Relaxed structures: Fm-3m SnF3(100) on Pnma YCuS2(100)

2 cells of SnF3(100) on 3 of YCuS2(100), with [011] along [001]; the film is strained by +1.5% and −4.0% in the plane and +0.4% along its normal. The learned potential PET-MAD placed the film on the substrate, for up to three pairs of terminations. DFT then relaxed up to 6 Å on each side of the interface, with the rest of the substrate held and the rest of the film rigid, and the same atoms of each slab alone.

The interface (18 Cu, 60 F, 36 S, 20 Sn and 18 Y atoms), relaxed in r2SCAN+rVV10:
152
Lattice="0 6.2292 0 -11.7902 0 0 0 0 53.76" pbc="T T F"
S -8.839 4.713 6.849
S -4.909 4.713 6.849
S -0.979 4.713 6.849
Y -10.805 6.043 7.905
Y -6.875 6.043 7.905
Y -2.945 6.043 7.905
Cu -8.83 3.857 8.954
Cu -4.9 3.857 8.954
Cu -0.97 3.857 8.954
S -8.843 1.51 9.057
S -4.913 1.51 9.057
S -0.983 1.51 9.057
Cu -10.807 2.311 10.181
Cu -6.877 2.311 10.181
Cu -2.947 2.311 10.181
S -10.805 4.642 10.166
S -6.875 4.642 10.166
S -2.945 4.642 10.166
Y -8.842 6.207 11.39
Y -4.912 6.207 11.39
Y -0.982 6.207 11.39
S -10.808 1.491 12.322
S -6.878 1.491 12.322
S -2.948 1.491 12.322
S -8.843 4.606 13.553
S -4.913 4.606 13.553
S -0.983 4.606 13.553
Y -10.808 3.086 14.494
Y -6.878 3.086 14.494
Y -2.948 3.086 14.494
Cu -8.843 5.463 15.669
Cu -4.913 5.463 15.669
Cu -0.983 5.463 15.669
S -8.843 1.57 15.773
S -4.913 1.57 15.773
S -0.983 1.57 15.773
S -10.808 4.659 16.801
S -6.878 4.659 16.801
S -2.948 4.659 16.801
Cu -10.808 0.766 16.905
Cu -6.878 0.766 16.905
Cu -2.948 0.766 16.905
Y -8.843 3.143 18.08
Y -4.913 3.143 18.08
Y -0.983 3.143 18.08
S -10.808 1.623 19.021
S -6.878 1.623 19.021
S -2.948 1.623 19.021
S -8.843 4.738 20.252
S -4.913 4.738 20.252
S -0.983 4.738 20.252
Y -10.808 0.033 21.174
Y -6.88 0.027 21.194
Y -2.944 0.022 21.188
S -0.995 1.536 22.431
S -8.839 1.581 22.439
Cu -8.818 3.92 22.382
Cu -4.909 3.915 22.394
Cu -0.974 3.881 22.372
S -4.911 1.568 22.471
Cu -10.842 2.377 23.508
Cu -6.877 2.416 23.511
S -10.769 4.72 23.471
S -2.932 4.681 23.514
Cu -2.919 2.331 23.588
S -6.897 4.749 23.557
Y -4.878 0.029 24.762
Y -8.938 0.137 24.783
Y -0.914 6.208 24.765
S -10.902 1.656 25.643
S -2.905 1.488 25.713
S -6.872 1.599 25.675
F -4.635 4.791 26.432
F -0.102 4.897 26.496
F -9.191 5.562 26.909
F -9.625 3.19 27.908
Sn -10.651 4.836 28.119
Sn -7.58 1.739 28.205
Sn -1.508 1.854 28.196
F -5.902 0.102 28.279
F -6.226 3.522 28.276
Sn -4.663 4.789 28.428
F -11.434 0.354 28.533
F -3.445 3.25 28.582
F -3.125 6.003 28.555
F -0.354 3.817 28.914
F -9.701 5.062 29.838
F -4.952 4.81 30.358
F -1.093 1.696 30.491
F -6.814 1.769 30.498
F -8.243 3.156 32.445
F -2.348 3.156 32.445
F -11.417 0.337 32.468
F -5.522 0.337 32.468
F -8.286 0.356 32.456
F -2.391 0.356 32.456
Sn -6.882 1.747 32.458
Sn -0.987 1.747 32.458
F -11.372 3.138 32.457
F -5.477 3.138 32.457
Sn -9.83 4.862 32.459
Sn -3.934 4.862 32.459
F -6.888 1.752 34.445
F -0.993 1.752 34.445
F -9.823 4.853 34.83
F -3.928 4.853 34.83
F -11.19 0.042 36.804
F -8.425 0.024 36.816
F -5.295 0.042 36.804
F -2.53 0.024 36.816
Sn -6.882 1.747 36.817
Sn -0.987 1.747 36.817
F -11.234 3.47 36.815
F -8.469 3.452 36.826
F -5.338 3.47 36.815
F -2.574 3.452 36.826
Sn -9.83 4.862 36.817
Sn -3.934 4.862 36.817
F -9.835 4.866 38.803
F -3.94 4.866 38.803
F -6.875 1.739 39.188
F -0.98 1.739 39.188
F -11.417 0.337 41.185
F -5.522 0.337 41.185
F -8.286 0.356 41.173
F -2.391 0.356 41.173
Sn -6.882 1.747 41.175
Sn -0.987 1.747 41.175
F -11.372 3.138 41.174
F -5.477 3.138 41.174
F -8.243 3.156 41.162
F -2.348 3.156 41.162
Sn -9.83 4.862 41.176
Sn -3.934 4.862 41.176
F -6.881 1.749 43.202
F -0.986 1.749 43.202
F -8.745 4.863 43.218
F -2.85 4.863 43.218
F -10.72 0.047 44.51
F -4.825 0.047 44.51
F -10.713 3.439 44.51
F -4.817 3.439 44.51
Sn -9.389 4.859 45.089
Sn -3.494 4.859 45.089
Sn -6.309 1.738 45.303
Sn -0.413 1.738 45.303
F -8.027 0.074 45.395
F -2.131 0.074 45.395
F -8.024 3.422 45.401
F -2.129 3.422 45.401
F -10.094 4.867 46.866
F -4.199 4.867 46.866

The strained slab of Fm-3m SnF3(100) alone (60 F and 20 Sn atoms), relaxed in r2SCAN+rVV10:
80
Lattice="0 6.2292 0 -11.7902 0 0 0 0 33.6" pbc="T T F"
F -9.602 4.846 6.726
F -3.706 4.845 6.725
F -11.582 0.067 8.243
F -5.688 0.066 8.243
F -5.69 3.402 8.248
Sn -7.363 1.732 8.322
Sn -1.467 1.732 8.323
F -11.587 3.403 8.251
Sn -10.216 4.848 8.526
Sn -4.32 4.848 8.525
F -8.874 0.036 9.057
F -2.978 0.036 9.057
F -8.877 3.432 9.064
F -2.982 3.43 9.062
F -6.85 1.729 10.413
F -0.954 1.727 10.413
F -10.826 4.855 10.397
F -4.929 4.857 10.396
F -8.237 0.345 12.443
F -2.342 0.345 12.443
Sn -6.833 1.737 12.445
Sn -0.938 1.737 12.445
F -11.323 3.128 12.444
F -8.194 3.146 12.432
F -5.428 3.128 12.444
F -2.299 3.146 12.432
Sn -9.781 4.851 12.446
Sn -3.886 4.851 12.446
F -11.368 0.327 12.455
F -5.473 0.327 12.455
F -6.839 1.742 14.432
F -0.944 1.742 14.432
F -9.774 4.843 14.817
F -3.879 4.843 14.817
F -11.141 0.031 16.791
F -8.376 0.013 16.803
F -5.246 0.031 16.791
F -2.481 0.013 16.803
Sn -6.833 1.737 16.805
Sn -0.938 1.737 16.805
F -8.421 3.442 16.814
F -2.525 3.442 16.814
F -11.185 3.46 16.802
F -5.29 3.46 16.802
Sn -9.781 4.851 16.804
Sn -3.886 4.851 16.804
F -9.787 4.856 18.79
F -3.891 4.856 18.79
F -6.827 1.728 19.175
F -0.931 1.728 19.175
F -8.194 3.146 21.149
F -2.299 3.146 21.149
F -11.368 0.327 21.172
F -8.237 0.345 21.16
F -5.473 0.327 21.172
F -2.342 0.345 21.16
Sn -6.833 1.737 21.163
Sn -0.938 1.737 21.163
F -11.323 3.128 21.162
F -5.428 3.128 21.162
Sn -9.781 4.851 21.163
Sn -3.886 4.851 21.163
F -6.832 1.739 23.19
F -0.937 1.739 23.19
F -8.697 4.853 23.205
F -2.801 4.853 23.205
F -10.671 0.037 24.497
F -4.776 0.037 24.497
F -10.664 3.429 24.497
F -4.769 3.429 24.497
Sn -9.34 4.848 25.076
Sn -3.445 4.848 25.076
Sn -6.26 1.728 25.291
Sn -0.365 1.728 25.291
F -7.978 0.064 25.382
F -2.083 0.064 25.382
F -7.976 3.412 25.388
F -2.08 3.412 25.388
F -10.045 4.857 26.853
F -4.15 4.857 26.853
